Relaxed structures from a DFT study of N on O's site in ZnO (P63mc)

They can include metastable forms and reference structures, such as a clean host or a free molecule. Learned potentials proposed many of the starting structures, and made any amorphous part.

A periodic cell (NO69Zn70, net moment 1 μB), relaxed in HSE06:
140
Lattice="0 11.2078 -5.2115 8.0885 -8.4059 -5.2115 -8.0885 -8.4059 -5.2115" pbc="T T T"
O 0.001 -3.747 -13.701
O -0.004 -9.352 -13.647
Zn -0.014 -7.488 -13.014
Zn -1.617 -4.668 -13.043
Zn 1.621 -4.675 -13.05
Zn -3.243 -1.859 -13.029
Zn 0 -1.883 -13.05
Zn 3.238 -1.88 -13.046
O -0.014 -13.09 -11.054
O -3.233 -7.473 -11.055
O -1.613 -4.67 -11.063
O 1.618 -4.671 -11.065
O -3.235 -1.867 -11.051
O 0.001 -1.877 -11.067
O 3.234 -1.876 -11.064
O 1.617 0.926 -11.053
O -1.623 -10.278 -11.048
O 1.617 -10.294 -11.045
O -0.004 -7.485 -11.037
O 3.238 -7.485 -11.038
O -4.86 0.93 -11.029
O -1.615 0.926 -11.049
O 4.848 0.926 -11.049
Zn -0.046 -14.985 -10.481
Zn 1.62 -12.173 -10.432
Zn -1.623 -12.146 -10.423
Zn 0.001 -9.354 -10.42
Zn -1.616 -6.536 -10.429
Zn 1.617 -6.54 -10.435
Zn -3.229 -3.735 -10.43
Zn 0.004 -3.74 -10.427
Zn 3.232 -3.739 -10.428
Zn -4.852 -0.938 -10.416
Zn -1.611 -0.942 -10.428
Zn 1.617 -0.943 -10.434
Zn 4.846 -0.941 -10.427
Zn -6.474 1.877 -10.356
Zn -3.233 1.862 -10.425
Zn 0.002 1.866 -10.43
Zn 3.232 1.866 -10.429
Zn 6.467 1.859 -10.425
O 1.618 -12.153 -8.452
O -4.836 -6.523 -8.462
O -1.609 -6.532 -8.451
O 1.616 -6.534 -8.452
O 4.84 -6.532 -8.451
O -3.225 -3.735 -8.45
O 1.617 -0.931 -8.452
O -4.848 4.662 -8.477
O -1.619 -12.145 -8.446
O -3.238 -9.341 -8.441
O 0 -9.346 -8.441
O 3.234 -9.346 -8.442
O -6.47 -3.742 -8.442
O 0.004 -3.73 -8.448
O 3.23 -3.73 -8.448
O 6.459 -3.733 -8.449
O -4.849 -0.946 -8.437
O -1.61 -0.936 -8.447
O 4.846 -0.935 -8.445
O -6.472 1.837 -8.386
O -3.234 1.866 -8.444
O 0.001 1.873 -8.447
O 3.234 1.873 -8.447
O 6.469 1.865 -8.444
O -1.612 4.679 -8.445
O 1.619 4.682 -8.446
O 4.851 4.679 -8.446
Zn -4.863 -10.252 -7.793
Zn -1.619 -10.278 -7.817
Zn 1.617 -10.286 -7.822
Zn 4.854 -10.277 -7.816
Zn -3.223 -7.47 -7.829
Zn 0.004 -7.475 -7.825
Zn 3.228 -7.475 -7.826
Zn -4.842 -4.659 -7.818
Zn -1.609 -4.668 -7.818
Zn 1.617 -4.67 -7.818
Zn 4.844 -4.668 -7.819
Zn -6.47 -1.873 -7.812
Zn -3.226 -1.87 -7.817
Zn 0.006 -1.865 -7.812
Zn 3.228 -1.865 -7.812
Zn 6.461 -1.869 -7.816
Zn -4.839 0.919 -7.803
Zn -1.615 0.933 -7.826
Zn 1.617 0.935 -7.824
Zn 4.849 0.934 -7.824
Zn -3.232 3.738 -7.829
Zn 0.004 3.742 -7.823
Zn 3.234 3.742 -7.823
Zn -1.609 6.548 -7.816
Zn 1.618 6.547 -7.811
O -3.177 -7.482 -5.852
O 6.413 -7.486 -5.856
N -6.463 -7.491 -5.814
O 0.014 -7.475 -5.845
O 3.222 -7.476 -5.845
O -4.834 -4.68 -5.84
O -1.603 -4.661 -5.839
O 1.619 -4.662 -5.838
O 4.841 -4.663 -5.839
O -3.23 -1.871 -5.838
O 0.011 -1.854 -5.83
O 3.224 -1.854 -5.83
O -1.622 0.932 -5.846
O 1.617 0.945 -5.841
O -3.239 3.735 -5.849
O -0.001 3.745 -5.845
O 3.238 3.743 -5.844
O -1.619 6.538 -5.838
O 1.618 6.536 -5.833
O 0.004 9.332 -5.817
Zn -4.811 -6.578 -5.261
Zn -1.589 -6.529 -5.212
Zn 1.618 -6.53 -5.214
Zn 4.825 -6.53 -5.213
Zn -3.227 -3.738 -5.21
Zn 0.007 -3.722 -5.204
Zn 3.23 -3.723 -5.205
Zn -4.855 -0.949 -5.209
Zn -1.617 -0.933 -5.21
Zn 1.618 -0.912 -5.189
Zn 4.852 -0.933 -5.209
Zn -3.239 1.869 -5.218
Zn -0.009 1.876 -5.234
Zn 3.242 1.875 -5.229
Zn -1.624 4.67 -5.218
Zn 1.619 4.669 -5.211
Zn -0.001 7.465 -5.204
O -0.027 1.886 -3.257
O -3.232 -3.738 -3.233
O 0.007 -3.714 -3.225
O 3.23 -3.713 -3.225
O -1.615 -0.936 -3.231
O 1.616 -0.872 -3.194
Zn 0.008 -1.847 -2.581
Zn -1.635 0.935 -2.622
Zn 1.609 1.019 -2.622
Zn -0.011 3.749 -2.61

A periodic cell (NO69Zn70, charge +1, net moment 2 μB), relaxed in HSE06:
140
Lattice="0 11.2078 -5.2115 8.0885 -8.4059 -5.2115 -8.0885 -8.4059 -5.2115" pbc="T T T"
O 0.004 -9.329 -13.666
O -0.004 -3.74 -13.681
Zn -0.012 -7.471 -13.019
Zn -1.626 -4.671 -13.025
Zn 1.619 -4.651 -13.025
Zn -3.23 -1.866 -13.035
Zn 0.002 -1.865 -13.029
Zn 3.234 -1.863 -13.026
O -0.003 -13.092 -11.055
O -1.609 -10.274 -11.057
O 1.618 -10.288 -11.058
O 0.007 -7.474 -11.054
O 3.228 -7.474 -11.053
O -1.612 -4.669 -11.053
O 1.618 -4.671 -11.06
O -3.227 -1.865 -11.055
O 0.006 -1.875 -11.055
O 3.231 -1.873 -11.052
O -4.844 0.947 -11.058
O -1.607 0.927 -11.052
O 4.844 0.928 -11.051
O -3.227 -7.469 -11.048
O 1.618 0.925 -11.047
Zn -0.108 -14.937 -10.432
Zn -1.624 -12.134 -10.426
Zn 1.618 -12.149 -10.422
Zn 0.008 -9.343 -10.423
Zn -1.605 -6.535 -10.425
Zn 1.618 -6.534 -10.417
Zn -3.225 -3.732 -10.426
Zn 0.004 -3.737 -10.418
Zn 3.232 -3.737 -10.418
Zn -4.837 -0.951 -10.429
Zn -1.605 -0.939 -10.424
Zn 1.617 -0.938 -10.414
Zn 4.842 -0.937 -10.422
Zn -6.466 1.708 -10.377
Zn -3.205 1.865 -10.42
Zn 0.009 1.863 -10.416
Zn 3.227 1.863 -10.416
Zn 6.443 1.867 -10.42
O -1.613 -12.144 -8.45
O -4.856 -0.923 -8.454
O -6.47 1.882 -8.459
O -4.845 4.668 -8.459
O 1.618 -12.147 -8.449
O -3.227 -9.34 -8.448
O 0.005 -9.34 -8.447
O 3.23 -9.34 -8.447
O -4.845 -6.538 -8.432
O -1.608 -6.532 -8.449
O 1.617 -6.532 -8.445
O 4.841 -6.532 -8.449
O -6.47 -3.735 -8.446
O -3.234 -3.733 -8.446
O 0.002 -3.732 -8.442
O 3.232 -3.732 -8.442
O 6.468 -3.731 -8.447
O -1.618 -0.933 -8.444
O 1.617 -0.929 -8.43
O 4.853 -0.931 -8.443
O -3.236 1.871 -8.447
O 0.003 1.869 -8.431
O 3.233 1.869 -8.431
O 6.472 1.871 -8.447
O -1.615 4.673 -8.443
O 1.618 4.675 -8.44
O 4.852 4.672 -8.443
Zn -4.832 -10.279 -7.834
Zn -1.605 -10.277 -7.819
Zn 1.618 -10.278 -7.813
Zn 4.841 -10.276 -7.819
Zn -3.205 -7.478 -7.825
Zn 0.007 -7.474 -7.817
Zn 3.226 -7.474 -7.817
Zn -4.848 -4.652 -7.822
Zn -1.613 -4.666 -7.819
Zn 1.617 -4.668 -7.813
Zn 4.848 -4.665 -7.819
Zn -6.471 -1.862 -7.823
Zn -3.237 -1.863 -7.823
Zn -0.002 -1.868 -7.817
Zn 3.237 -1.867 -7.817
Zn 6.472 -1.861 -7.823
Zn -4.839 0.934 -7.807
Zn -1.617 0.932 -7.821
Zn 1.618 0.936 -7.801
Zn 4.853 0.934 -7.819
Zn -3.223 3.734 -7.811
Zn 0.003 3.741 -7.818
Zn 3.234 3.74 -7.817
Zn -1.623 6.54 -7.823
Zn 1.618 6.54 -7.822
O -3.182 -7.482 -5.848
O 0.014 -7.481 -5.839
O 3.222 -7.481 -5.839
O 6.417 -7.481 -5.85
N -6.469 -7.404 -5.773
O -4.852 -4.692 -5.84
O -1.618 -4.668 -5.839
O 1.617 -4.668 -5.834
O 4.853 -4.667 -5.84
O -3.245 -1.87 -5.845
O -0.005 -1.865 -5.831
O 3.24 -1.864 -5.831
O -1.628 0.935 -5.838
O 1.617 0.941 -5.799
O -3.24 3.738 -5.839
O -0.002 3.748 -5.834
O 3.238 3.746 -5.833
O -1.625 6.544 -5.843
O 1.618 6.554 -5.839
O -0.004 9.358 -5.846
Zn -4.745 -6.537 -5.208
Zn -1.578 -6.53 -5.208
Zn 1.618 -6.536 -5.209
Zn 4.813 -6.53 -5.209
Zn -3.231 -3.73 -5.214
Zn 0 -3.737 -5.214
Zn 3.235 -3.737 -5.215
Zn -4.861 -0.937 -5.211
Zn -1.63 -0.935 -5.219
Zn 1.617 -0.949 -5.234
Zn 4.865 -0.934 -5.219
Zn -3.248 1.871 -5.213
Zn -0.025 1.883 -5.239
Zn 3.258 1.882 -5.235
Zn -1.627 4.677 -5.214
Zn 1.618 4.68 -5.217
Zn -0.014 7.458 -5.217
O -3.24 -3.737 -3.238
O -0.001 -3.732 -3.231
O 3.237 -3.733 -3.232
O -1.626 -0.934 -3.237
O 1.617 -0.93 -3.213
O -0.015 1.872 -3.226
Zn 1.612 0.946 -2.824
Zn -0.021 -1.873 -2.622
Zn -1.65 0.928 -2.616
Zn -0.006 3.757 -2.613

A periodic cell (NO69Zn70, charge +3, net moment 2 μB), relaxed in HSE06:
140
Lattice="0 11.2078 -5.2115 8.0885 -8.4059 -5.2115 -8.0885 -8.4059 -5.2115" pbc="T T T"
O 0.013 -9.35 -13.704
O -0.048 -3.626 -13.569
Zn -1.629 -4.668 -12.972
Zn -3.206 -1.902 -13.042
Zn -0.03 -1.732 -12.954
Zn 3.266 -1.732 -12.954
Zn -0.307 -7.655 -12.937
Zn 1.618 -4.216 -12.824
O -4.743 0.846 -11.19
O -1.573 -10.268 -11.085
O 1.618 -10.284 -11.069
O -3.188 -7.459 -11.083
O 0.022 -7.47 -11.077
O 3.214 -7.47 -11.076
O -3.199 -1.893 -11.064
O 0.026 -13.1 -11.043
O -1.598 -4.679 -11.018
O 1.618 -4.639 -10.983
O 0.014 -1.847 -10.994
O 3.221 -1.847 -10.994
O -1.602 0.943 -11.035
O 1.618 0.93 -11.019
O 4.838 0.943 -11.036
Zn -4.828 -0.995 -10.475
Zn -3.23 1.86 -10.453
Zn 6.465 1.86 -10.453
Zn -1.61 -12.115 -10.427
Zn 1.618 -12.129 -10.391
Zn 0.027 -9.354 -10.396
Zn -1.597 -6.531 -10.383
Zn 1.618 -6.523 -10.42
Zn -3.23 -3.747 -10.424
Zn -0.032 -3.702 -10.353
Zn 3.267 -3.702 -10.353
Zn -1.622 -0.922 -10.407
Zn 4.857 -0.922 -10.407
Zn 0.016 1.869 -10.393
Zn 3.22 1.869 -10.393
Zn -0.196 -14.836 -10.281
Zn 1.618 -0.91 -10.337
O -6.471 2.61 -9.114
O -1.634 -12.097 -8.453
O -3.171 -9.301 -8.498
O -4.831 -6.538 -8.463
O 1.618 -6.531 -8.462
O -6.471 -3.745 -8.456
O -4.866 -0.944 -8.493
O -3.243 1.894 -8.474
O 6.478 1.894 -8.474
O -1.639 4.644 -8.456
O 4.874 4.644 -8.456
O 1.618 4.658 -8.457
O 1.618 -12.117 -8.422
O 0.02 -9.323 -8.442
O 3.215 -9.323 -8.442
O -1.605 -6.543 -8.429
O 4.84 -6.543 -8.429
O -3.25 -3.765 -8.449
O 6.485 -3.765 -8.449
O -0.013 -3.723 -8.395
O 3.249 -3.723 -8.395
O -1.639 -0.928 -8.425
O 4.874 -0.928 -8.425
O 0.025 1.867 -8.406
O 3.211 1.867 -8.406
O -4.804 4.78 -8.357
O 1.618 -0.923 -8.35
Zn -4.666 -10.38 -8.004
Zn -1.583 -10.241 -7.799
Zn 1.618 -10.249 -7.776
Zn 4.819 -10.241 -7.799
Zn -3.219 -7.465 -7.819
Zn 0.018 -7.465 -7.802
Zn 3.218 -7.465 -7.802
Zn -4.867 -4.672 -7.815
Zn -1.629 -4.68 -7.811
Zn 1.618 -4.67 -7.828
Zn 4.864 -4.68 -7.811
Zn -6.471 -1.889 -7.824
Zn -3.233 -1.92 -7.844
Zn -0.019 -1.86 -7.789
Zn 3.255 -1.86 -7.788
Zn 6.468 -1.92 -7.844
Zn -1.589 0.947 -7.847
Zn 4.825 0.947 -7.847
Zn -3.224 3.738 -7.76
Zn 0.001 3.754 -7.834
Zn 3.234 3.754 -7.834
Zn -1.647 6.504 -7.831
Zn 1.618 6.517 -7.849
Zn -4.545 0.751 -7.725
Zn 1.618 0.941 -7.736
Zn -6.471 -9.67 -6.15
O -0.11 9.252 -5.979
O 1.618 -4.689 -5.857
O -3.28 -1.862 -5.874
O -1.665 0.947 -5.872
O -0.004 3.749 -5.854
O 3.239 3.749 -5.854
O -1.654 6.513 -5.853
O 1.618 6.538 -5.867
O -3.265 -7.48 -5.841
O 0 -7.483 -5.831
O 3.236 -7.483 -5.831
O 6.5 -7.48 -5.841
O -4.88 -4.695 -5.831
O -1.664 -4.692 -5.84
O 4.899 -4.692 -5.84
O -0.029 -1.882 -5.786
O 3.264 -1.882 -5.786
O -3.255 3.727 -5.806
O 1.618 0.908 -5.676
Zn -0.018 -3.798 -5.264
Zn 3.253 -3.798 -5.264
Zn 1.618 -1.024 -5.264
Zn -1.674 -0.918 -5.265
Zn 4.909 -0.918 -5.264
Zn -0.078 1.903 -5.273
Zn 3.313 1.903 -5.272
Zn -0.025 7.411 -5.263
Zn -1.601 -6.555 -5.217
Zn 4.836 -6.555 -5.217
Zn 1.618 -6.548 -5.216
Zn -3.243 -3.71 -5.216
Zn -4.88 -0.948 -5.185
Zn -3.255 1.875 -5.172
Zn -1.624 4.659 -5.213
Zn 1.618 4.667 -5.226
Zn -4.658 -6.431 -5.07
N -6.47 -7.958 -4.964
O -0.017 -3.814 -3.286
O 3.252 -3.814 -3.286
O -1.682 -0.895 -3.287
O -0.023 1.868 -3.253
O -3.219 -3.691 -3.242
Zn 1.618 0.93 -3.194
O 1.618 -0.993 -3.054
Zn -0.187 -1.975 -2.793
Zn -1.634 0.941 -2.608
Zn 0.014 3.733 -2.604

A periodic cell (NO69Zn70, charge -1), relaxed in HSE06:
140
Lattice="0 11.2078 -5.2115 8.0885 -8.4059 -5.2115 -8.0885 -8.4059 -5.2115" pbc="T T T"
O -0.002 -9.358 -13.643
O -0.027 -3.722 -13.624
Zn 1.618 -4.672 -13.094
Zn -0.003 -7.482 -13.031
Zn -1.626 -4.671 -13.036
Zn -3.245 -1.865 -13.026
Zn -0.008 -1.863 -13.037
Zn 3.243 -1.863 -13.038
O -3.238 -7.476 -11.07
O 1.618 -4.673 -11.078
O -0.005 -1.862 -11.05
O 3.24 -1.862 -11.05
O 1.617 0.938 -11.056
O -0.028 -13.051 -11.041
O -1.631 -10.267 -11.045
O 1.618 -10.282 -11.038
O -0.007 -7.482 -11.044
O 3.242 -7.482 -11.044
O -1.626 -4.68 -11.05
O -3.236 -1.883 -11.048
O -4.846 0.893 -11.045
O -1.626 0.938 -11.049
O 4.86 0.937 -11.049
Zn 1.618 -6.536 -10.45
Zn 0.001 -3.742 -10.455
Zn 3.234 -3.742 -10.455
Zn 0.05 -14.975 -10.437
Zn 1.618 -12.172 -10.43
Zn -1.632 -12.139 -10.418
Zn -0.003 -9.35 -10.424
Zn -1.626 -6.547 -10.426
Zn -3.241 -3.749 -10.42
Zn -4.857 -0.949 -10.413
Zn -1.627 -0.932 -10.433
Zn 1.618 -0.934 -10.44
Zn 4.862 -0.932 -10.433
Zn -6.472 1.922 -10.436
Zn -3.263 1.881 -10.434
Zn -0.007 1.873 -10.441
Zn 3.242 1.873 -10.441
Zn 6.497 1.88 -10.434
O -4.846 -6.533 -8.488
O 1.618 -6.538 -8.461
O -0.001 -3.741 -8.467
O 3.236 -3.741 -8.466
O -1.621 -0.939 -8.453
O 1.618 -0.939 -8.461
O 4.856 -0.939 -8.453
O -0.002 1.87 -8.461
O 3.237 1.87 -8.461
O 1.617 4.675 -8.456
O -1.632 -12.131 -8.437
O 1.618 -12.14 -8.442
O -3.248 -9.334 -8.445
O -0.005 -9.341 -8.442
O 3.24 -9.341 -8.442
O -1.622 -6.542 -8.448
O 4.858 -6.542 -8.447
O -6.471 -3.749 -8.436
O -3.237 -3.743 -8.443
O 6.472 -3.743 -8.442
O -4.852 -0.952 -8.432
O -6.471 1.835 -8.411
O -3.235 1.864 -8.448
O 6.47 1.864 -8.448
O -4.827 4.683 -8.413
O -1.606 4.675 -8.445
O 4.841 4.675 -8.445
Zn -4.875 -10.26 -7.804
Zn -1.633 -10.263 -7.816
Zn 1.618 -10.274 -7.826
Zn 4.868 -10.263 -7.816
Zn -3.259 -7.462 -7.806
Zn -0.002 -7.468 -7.829
Zn 3.237 -7.468 -7.829
Zn -4.855 -4.697 -7.801
Zn -1.616 -4.674 -7.825
Zn 1.618 -4.67 -7.836
Zn 4.851 -4.674 -7.825
Zn -6.471 -1.884 -7.806
Zn -3.232 -1.88 -7.812
Zn -0.002 -1.874 -7.838
Zn 3.237 -1.875 -7.838
Zn 6.467 -1.88 -7.812
Zn -4.851 0.924 -7.82
Zn -1.619 0.931 -7.834
Zn 1.617 0.932 -7.847
Zn 4.854 0.931 -7.834
Zn -3.228 3.735 -7.825
Zn 0.005 3.736 -7.827
Zn 3.23 3.736 -7.827
Zn -1.609 6.541 -7.814
Zn 1.618 6.541 -7.812
O 1.618 -4.663 -5.855
O 0 -1.867 -5.862
O 3.236 -1.867 -5.862
O -1.616 0.93 -5.858
O 1.617 0.933 -5.877
O 0.004 3.734 -5.853
O 3.232 3.734 -5.853
N -6.471 -7.476 -5.826
O -3.201 -7.463 -5.836
O 0.009 -7.467 -5.849
O 3.226 -7.467 -5.849
O 6.436 -7.463 -5.835
O -1.601 -4.661 -5.844
O 4.837 -4.661 -5.844
O -4.825 -4.645 -5.83
O -3.223 -1.861 -5.834
O -3.227 3.726 -5.839
O -1.617 6.522 -5.836
O 1.618 6.517 -5.834
O -0.008 9.299 -5.833
Zn -4.904 -6.569 -5.227
Zn -1.61 -6.529 -5.215
Zn 1.617 -6.529 -5.222
Zn 4.845 -6.529 -5.215
Zn -3.221 -3.733 -5.207
Zn 0.008 -3.725 -5.212
Zn 3.227 -3.725 -5.212
Zn -4.85 -0.944 -5.212
Zn -1.605 -0.929 -5.21
Zn 1.618 -0.927 -5.233
Zn 4.84 -0.929 -5.21
Zn -3.228 1.859 -5.214
Zn 0.006 1.861 -5.228
Zn 3.229 1.861 -5.229
Zn -1.612 4.657 -5.208
Zn 1.618 4.653 -5.2
Zn 0.003 7.456 -5.202
O 1.618 -0.945 -3.28
O -0.007 1.872 -3.276
O -3.222 -3.725 -3.225
O 0.005 -3.732 -3.235
O 3.23 -3.732 -3.236
O -1.606 -0.928 -3.233
Zn 0.022 -1.854 -2.593
Zn -1.594 0.944 -2.594
Zn 0.002 3.709 -2.589
Zn 1.618 0.932 -2.53

A periodic cell (NO69Zn70, charge +2, net moment 1 μB), relaxed in HSE06:
140
Lattice="0 11.2078 -5.2115 8.0885 -8.4059 -5.2115 -8.0885 -8.4059 -5.2115" pbc="T T T"
O 0.02 -9.344 -13.7
O -0.06 -3.601 -13.535
Zn -0.248 -7.611 -12.98
Zn -1.618 -4.652 -12.985
Zn -3.206 -1.898 -13.042
Zn -0.022 -1.735 -12.954
Zn 3.258 -1.735 -12.954
Zn 1.618 -4.339 -12.88
O -4.764 0.822 -11.191
O -1.573 -10.284 -11.075
O 1.618 -10.283 -11.065
O -3.19 -7.472 -11.081
O 0.027 -7.466 -11.095
O 3.21 -7.467 -11.094
O -3.205 -1.899 -11.061
O 0.034 -13.124 -11.028
O -1.604 -4.682 -11.019
O 1.618 -4.638 -10.987
O 0.007 -1.826 -10.985
O 3.228 -1.825 -10.985
O -1.618 0.957 -11.037
O 1.618 0.954 -11.022
O 4.854 0.957 -11.037
Zn -4.842 -0.999 -10.476
Zn -3.267 1.867 -10.463
Zn 6.503 1.867 -10.463
Zn -1.592 -12.148 -10.42
Zn 1.618 -12.134 -10.389
Zn 0.022 -9.348 -10.406
Zn -1.598 -6.536 -10.394
Zn 1.618 -6.516 -10.419
Zn -3.232 -3.753 -10.421
Zn -0.026 -3.695 -10.384
Zn 3.262 -3.695 -10.385
Zn -1.635 -0.911 -10.411
Zn 4.871 -0.91 -10.411
Zn 0.002 1.879 -10.398
Zn 3.233 1.879 -10.398
Zn 0.001 -14.921 -10.277
Zn 1.618 -0.895 -10.349
O -6.472 2.635 -9.066
O -3.194 -9.304 -8.49
O -4.841 -6.542 -8.464
O 1.618 -6.533 -8.458
O -4.872 -0.938 -8.489
O -3.243 1.899 -8.477
O 6.48 1.899 -8.477
O -1.631 4.647 -8.453
O 1.618 4.648 -8.462
O 4.867 4.647 -8.453
O -1.636 -12.089 -8.446
O 1.618 -12.092 -8.418
O 0.012 -9.311 -8.447
O 3.224 -9.312 -8.447
O -1.619 -6.546 -8.434
O 4.854 -6.546 -8.434
O -6.471 -3.751 -8.447
O -3.26 -3.762 -8.444
O 6.496 -3.762 -8.445
O -0.017 -3.726 -8.414
O 3.252 -3.726 -8.414
O -1.647 -0.928 -8.427
O 1.618 -0.924 -8.363
O 4.883 -0.928 -8.427
O 0.018 1.862 -8.411
O 3.218 1.862 -8.411
O -4.792 4.805 -8.322
Zn -4.706 -10.379 -7.978
Zn -1.596 -10.235 -7.803
Zn 1.618 -10.23 -7.782
Zn 4.832 -10.235 -7.803
Zn -3.233 -7.466 -7.798
Zn 0.008 -7.455 -7.798
Zn 3.228 -7.455 -7.798
Zn -4.868 -4.682 -7.792
Zn -1.632 -4.678 -7.818
Zn 1.618 -4.662 -7.84
Zn 4.868 -4.678 -7.818
Zn -6.471 -1.893 -7.822
Zn -3.241 -1.912 -7.835
Zn -0.021 -1.861 -7.804
Zn 3.257 -1.861 -7.804
Zn 6.477 -1.912 -7.835
Zn -4.604 0.795 -7.768
Zn -1.603 0.947 -7.847
Zn 4.839 0.948 -7.846
Zn -0.001 3.749 -7.835
Zn 3.237 3.749 -7.835
Zn -3.234 3.753 -7.774
Zn -1.647 6.508 -7.83
Zn 1.618 6.51 -7.85
Zn 1.618 0.938 -7.746
Zn -6.471 -9.541 -6.044
O -0.089 9.228 -5.979
O 1.618 -4.688 -5.867
O -3.28 -1.878 -5.864
O -1.662 0.934 -5.869
O -0.004 3.735 -5.853
O 3.24 3.734 -5.853
O 1.618 6.506 -5.867
O -3.316 -7.464 -5.825
O -0.018 -7.469 -5.828
O 3.254 -7.469 -5.828
O 6.551 -7.464 -5.825
O -4.887 -4.719 -5.816
O -1.665 -4.692 -5.847
O 4.9 -4.692 -5.847
O -0.029 -1.889 -5.807
O 3.265 -1.889 -5.807
O -3.249 3.724 -5.807
O -1.647 6.507 -5.849
O 1.618 0.902 -5.705
Zn -0.02 -3.799 -5.267
Zn 3.256 -3.799 -5.267
Zn 1.618 -1.03 -5.255
Zn -1.668 -0.934 -5.256
Zn 4.904 -0.934 -5.256
Zn -0.07 1.885 -5.27
Zn 3.305 1.885 -5.269
Zn -0.01 7.407 -5.265
Zn -1.65 -6.556 -5.215
Zn 4.886 -6.556 -5.215
Zn 1.618 -6.548 -5.222
Zn -3.261 -3.742 -5.208
Zn -4.875 -0.942 -5.194
Zn -3.254 1.87 -5.182
Zn 1.618 4.645 -5.217
Zn -1.62 4.653 -5.21
Zn -4.855 -6.516 -5.065
N -6.47 -7.898 -5.027
O -0.014 -3.818 -3.291
O 3.25 -3.818 -3.29
O -1.658 -0.898 -3.279
O -0.012 1.864 -3.253
O -3.216 -3.684 -3.234
O 1.618 -1.009 -3.126
Zn 1.618 0.909 -3.149
Zn -0.146 -1.974 -2.767
Zn -1.619 0.939 -2.587
Zn 0.015 3.724 -2.581

A periodic cell (NO69Zn70, charge +1), relaxed in HSE06:
140
Lattice="0 11.2078 -5.2115 8.0885 -8.4059 -5.2115 -8.0885 -8.4059 -5.2115" pbc="T T T"
O 0.021 -9.343 -13.704
O -0.058 -3.603 -13.537
Zn -0.228 -7.602 -12.989
Zn -1.617 -4.654 -12.987
Zn -3.206 -1.899 -13.045
Zn -0.021 -1.736 -12.957
Zn 3.258 -1.735 -12.956
Zn 1.62 -4.341 -12.879
O -4.764 0.823 -11.195
O -1.573 -10.283 -11.077
O 1.618 -10.282 -11.068
O -3.191 -7.469 -11.083
O 0.026 -7.462 -11.098
O 3.208 -7.463 -11.098
O -3.206 -1.898 -11.065
O 0.035 -13.125 -11.029
O -1.605 -4.679 -11.021
O 1.617 -4.635 -10.986
O 0.007 -1.825 -10.989
O 3.228 -1.825 -10.988
O -1.618 0.957 -11.041
O 1.617 0.954 -11.025
O 4.853 0.957 -11.04
Zn -4.843 -0.998 -10.478
Zn -3.267 1.866 -10.466
Zn 6.502 1.866 -10.465
Zn -1.591 -12.147 -10.423
Zn 1.618 -12.132 -10.391
Zn 0.022 -9.344 -10.411
Zn -1.598 -6.535 -10.397
Zn 1.618 -6.515 -10.42
Zn -3.234 -3.751 -10.422
Zn -0.027 -3.694 -10.384
Zn 3.262 -3.694 -10.384
Zn -1.636 -0.91 -10.413
Zn 1.617 -0.894 -10.351
Zn 4.871 -0.91 -10.412
Zn 0.002 1.879 -10.4
Zn 3.233 1.879 -10.4
Zn 0.003 -14.922 -10.28
O -6.468 2.632 -9.064
O -3.192 -9.304 -8.493
O 0.012 -9.312 -8.45
O 3.224 -9.312 -8.45
O -4.84 -6.541 -8.465
O 1.618 -6.532 -8.459
O -4.873 -0.936 -8.493
O -3.247 1.899 -8.482
O 6.484 1.899 -8.48
O -1.631 4.646 -8.456
O 1.618 4.647 -8.466
O 4.868 4.645 -8.456
O -1.636 -12.091 -8.449
O 1.618 -12.093 -8.42
O -1.618 -6.545 -8.436
O 4.855 -6.545 -8.436
O -6.47 -3.75 -8.45
O -3.259 -3.76 -8.446
O 6.496 -3.76 -8.446
O -0.016 -3.725 -8.415
O 3.253 -3.725 -8.414
O -1.646 -0.928 -8.431
O 1.618 -0.924 -8.366
O 4.883 -0.927 -8.43
O 0.017 1.861 -8.414
O 3.22 1.861 -8.414
O -4.792 4.805 -8.326
Zn -4.704 -10.381 -7.982
Zn 1.618 6.509 -7.853
Zn -1.595 -10.236 -7.807
Zn 1.618 -10.23 -7.786
Zn 4.832 -10.235 -7.806
Zn -3.233 -7.466 -7.801
Zn 0.008 -7.455 -7.801
Zn 3.229 -7.455 -7.802
Zn -4.867 -4.681 -7.795
Zn -1.632 -4.677 -7.82
Zn 1.618 -4.662 -7.842
Zn 4.869 -4.677 -7.82
Zn -6.469 -1.891 -7.824
Zn -3.244 -1.907 -7.837
Zn -0.021 -1.859 -7.805
Zn 3.258 -1.86 -7.805
Zn 6.48 -1.908 -7.837
Zn -4.628 0.808 -7.779
Zn -1.608 0.948 -7.849
Zn 4.844 0.948 -7.848
Zn -0.001 3.747 -7.837
Zn 3.237 3.747 -7.837
Zn -3.234 3.752 -7.776
Zn -1.646 6.506 -7.833
Zn 1.618 0.939 -7.747
Zn -6.472 -9.538 -6.057
O -0.09 9.227 -5.982
O 1.617 -4.688 -5.869
O -3.28 -1.878 -5.865
O -1.662 0.936 -5.872
O -0.004 3.736 -5.856
O 3.24 3.736 -5.856
O -1.648 6.508 -5.853
O 1.618 6.506 -5.873
O -3.318 -7.465 -5.828
O -0.02 -7.469 -5.831
O 3.254 -7.469 -5.831
O 6.553 -7.465 -5.826
O -4.888 -4.719 -5.818
O -1.666 -4.693 -5.849
O 4.901 -4.692 -5.848
O -0.029 -1.888 -5.808
O 3.264 -1.888 -5.808
O -3.249 3.726 -5.809
O 1.618 0.904 -5.708
Zn -0.021 -3.798 -5.27
Zn 3.256 -3.798 -5.27
Zn 1.617 -1.027 -5.253
Zn -1.668 -0.932 -5.259
Zn 4.903 -0.932 -5.259
Zn -0.069 1.886 -5.27
Zn 3.304 1.886 -5.27
Zn -0.01 7.407 -5.267
Zn -1.652 -6.557 -5.218
Zn 4.887 -6.557 -5.218
Zn 1.617 -6.549 -5.226
Zn -3.262 -3.741 -5.211
Zn -4.875 -0.937 -5.2
Zn -3.256 1.87 -5.186
Zn 1.618 4.647 -5.219
Zn -1.62 4.654 -5.211
Zn -4.856 -6.515 -5.068
N -6.47 -7.904 -5.026
O -0.014 -3.82 -3.294
O 3.25 -3.82 -3.294
O -1.659 -0.898 -3.281
O -0.012 1.866 -3.254
O -3.216 -3.685 -3.237
O 1.619 -1.01 -3.125
Zn 1.618 0.912 -3.142
Zn -0.147 -1.975 -2.77
Zn -1.619 0.94 -2.589
Zn 0.016 3.725 -2.583
